Relaxed point defects in SnO5Ba3 (P4/mmm)

Each is one defect in a periodic cell, named by the atoms that it adds and removes. Nearby atoms may have rearranged, and its site needn't be the most stable one. Unless it was free, the lattice is the bulk crystal's, which may come from another functional.

One interstitial O atom (Ba6O11Sn2), relaxed in r2SCAN with the lattice free:
19
Lattice="-4.0786 -4.0789 0 4.2007 -0.1216 -9.3198 16.8029 -0.4865 -18.6397" pbc="T T T"
Ba 14.716 -2.538 -20.578
O 16.78 -0.526 -20.64
O 12.614 -2.471 -18.635
Sn 16.748 -0.491 -18.604
O 14.649 -0.435 -18.634
Ba 10.516 -2.416 -16.63
O 12.579 -0.404 -16.568
Ba 8.463 -4.437 -13.944
O 6.799 -2.787 -13.944
O 10.289 -2.2 -13.944
Ba 8.462 -0.362 -13.944
O 4.24 -4.299 -11.349
Ba 6.29 -2.27 -11.192
O 4.213 -2.228 -9.253
O 6.247 -0.192 -9.254
Sn 8.346 -0.248 -9.284
Ba 2.089 -2.149 -7.376
O 0.04 -4.177 -7.219
O 1.59 -1.662 -4.624
